Relaxed structures from a DFT study of N on O's site in amorphous In-Ga oxide (In:Ga = 1:5)

They can include metastable forms and reference structures, such as a clean host or a free molecule. Learned potentials proposed many of the starting structures, and made any amorphous part.

A periodic cell (Ga60In12NO107, charge -1), relaxed in HSE06:
180
Lattice="12.9808 0 0 0 12.9808 0 0 0 12.9808" pbc="T T T"
O 6.373 9.766 0.049
Ga 0.999 10.415 0.071
O 12.727 11.788 0.085
O 10.492 8.227 0.357
O 8.316 0.655 0.589
O 11.829 4.609 0.63
Ga 0.638 7.345 0.648
O 4.405 2.123 0.812
O 2.446 7.39 0.805
O 0.063 1.729 0.907
O 1.868 3.557 1.034
Ga 5.918 6.256 0.987
O 9.19 10.783 1.018
O 7.71 3.778 1.093
Ga 12.557 0.027 1.432
Ga 3.773 3.774 1.435
In 10.715 6.352 1.415
O 5.169 7.866 1.55
In 10.868 2.782 1.551
Ga 5.028 0.417 1.674
O 10.834 0.558 1.741
Ga 7.702 2.019 1.682
Ga 10.208 9.416 1.748
Ga 9.337 12.512 1.704
Ga 5.799 9.695 1.812
O 1.511 10.317 1.793
O 7.498 6.308 1.961
O 4.824 5.223 2.137
O 12.732 6.865 2.142
O 5.958 11.708 2.068
Ga 3.448 8.058 2.218
O 4.031 9.845 2.437
Ga 0.785 3.261 2.512
O 10.045 4.757 2.537
O 3.474 12.916 2.648
O 6.327 1.375 2.692
Ga 8.121 4.711 2.832
Ga 2.84 11.169 2.85
O 9.047 2.414 2.919
O 9.877 7.946 2.919
O 11.149 10.515 2.864
O 0.32 12.445 2.969
O 12.034 2.979 3.246
O 7.07 9.6 3.216
O 3.514 3.2 3.299
O 8.663 12.175 3.4
O 1.315 1.905 3.637
O 1.12 4.829 3.566
In 7.757 7.631 3.604
In 0.127 10.389 3.625
Ga 6.972 11.485 3.565
O 2.591 7.516 3.741
O 6.584 3.962 3.792
Ga 0.848 6.839 3.796
Ga 3.039 1.359 3.876
Ga 5.277 5.299 3.928
O 8.448 5.774 4.343
O 12.75 8.39 4.263
In 12.699 0.815 4.45
Ga 6.261 2.269 4.446
In 11.216 4.545 4.353
O 5.865 6.979 4.425
O 2.077 10.523 4.415
Ga 10.963 8.052 4.506
Ga 2.538 4.19 4.605
Ga 9.376 1.893 4.658
In 10.235 11.499 4.692
O 10.667 0.657 4.815
O 4.68 1.416 4.912
O 3.884 5.335 5.176
O 6.196 12.059 5.166
O 2.685 0.01 5.258
O 10.971 6.381 5.296
O 10.09 9.408 5.336
O 12.273 11.569 5.295
O 7.733 1.537 5.363
O 9.799 3.532 5.556
O 1.187 6.308 5.631
Ga 4.477 12.61 5.747
O 7.995 7.849 5.935
O 2.467 2.946 6.003
In 3.066 7.246 5.993
O 12.303 4.009 6.214
Ga 6.23 7.263 6.222
Ga 2.381 10.505 6.24
In 8.953 5.855 6.286
O 8.924 11.392 6.345
O 0.32 1.176 6.387
O 5.958 3.039 6.406
Ga 8.644 9.483 6.554
O 4.106 10.971 6.637
Ga 4.167 2.579 6.678
O 1.731 8.841 6.733
Ga 7.201 11.847 6.756
Ga 1.97 0.464 6.94
Ga 0.149 5.532 6.877
O 4.806 8.177 6.853
O 6.902 5.741 7.051
O 6.863 10.068 7.125
Ga 12.548 11.603 7.092
Ga 7.506 1.999 7.201
O 4.04 0.749 7.347
Ga 10.627 3.397 7.281
O 1.39 11.698 7.321
Ga 0.609 2.759 7.365
O 9.413 1.931 7.616
O 12.073 9.891 7.722
O 6.985 0.334 7.849
Ga 0.252 8.497 7.796
O 10.092 5.139 7.928
O 12.335 6.826 7.925
O 4.163 3.889 8.037
Ga 5.964 4.451 7.983
Ga 5.196 9.806 8.041
O 1.139 4.434 8.05
O 2.809 6.642 8.112
O 11.354 12.417 8.214
O 9.208 9.075 8.299
O 11.972 2.675 8.376
O 1.748 1.6 8.478
O 7.092 3.118 8.642
Ga 2.789 4.894 8.722
Ga 10.052 0.645 8.774
In 10.432 10.619 8.909
O 3.505 9.55 9.02
O 5.597 11.489 8.964
Ga 4.496 12.932 8.954
Ga 11.123 6.111 9.229
O 8.978 12.152 9.315
Ga 2.744 7.918 9.403
O 0.911 8.414 9.549
O 5.805 5.339 9.642
Ga 7.995 8.563 9.583
O 6.202 8.712 9.609
O 2.915 12.394 9.748
Ga 7.119 12.704 9.749
Ga 1.696 0.752 10.123
O 8.623 6.862 10.113
O 5.376 0.899 10.23
Ga 11.883 2.755 10.196
O 10.47 1.627 10.307
Ga 6.879 2.715 10.41
O 11.501 4.709 10.393
Ga 2.993 10.673 10.417
O 3.009 5.003 10.515
O 11.296 7.52 10.52
O 11.64 10.448 10.631
O 12.974 0.511 10.655
O 7.883 1.236 10.744
Ga 7.235 5.834 10.706
Ga 12.674 8.885 10.858
O 7.939 4.154 11.072
O 3.338 7.611 11.113
O 8.928 9.158 11.103
Ga 4.773 4.879 11.242
O 1.423 10.586 11.302
O 7.122 11.643 11.264
O 5.383 3.126 11.401
O 0.263 3.184 11.393
Ga 12.03 12.132 11.379
O 2.575 1.545 11.611
In 5.312 8.385 11.571
O 4.299 10.287 11.618
Ga 9.783 7.559 11.674
Ga 9.372 1.176 11.842
Ga 4.485 1.545 11.943
O 10.257 12.501 11.919
Ga 12.52 4.812 11.965
In 8.859 10.953 12
Ga 2.64 6.181 12.113
N 6.001 6.378 12.065
O 0.762 6.173 12.152
Ga 5.652 11.323 12.278
Ga 8.824 4.252 12.643
O 9.508 5.949 12.644
Ga 1.315 2.37 12.697
O 9.918 2.755 12.689
O 0.082 8.822 12.679
O 4.938 12.892 12.843
O 3.781 4.956 12.871
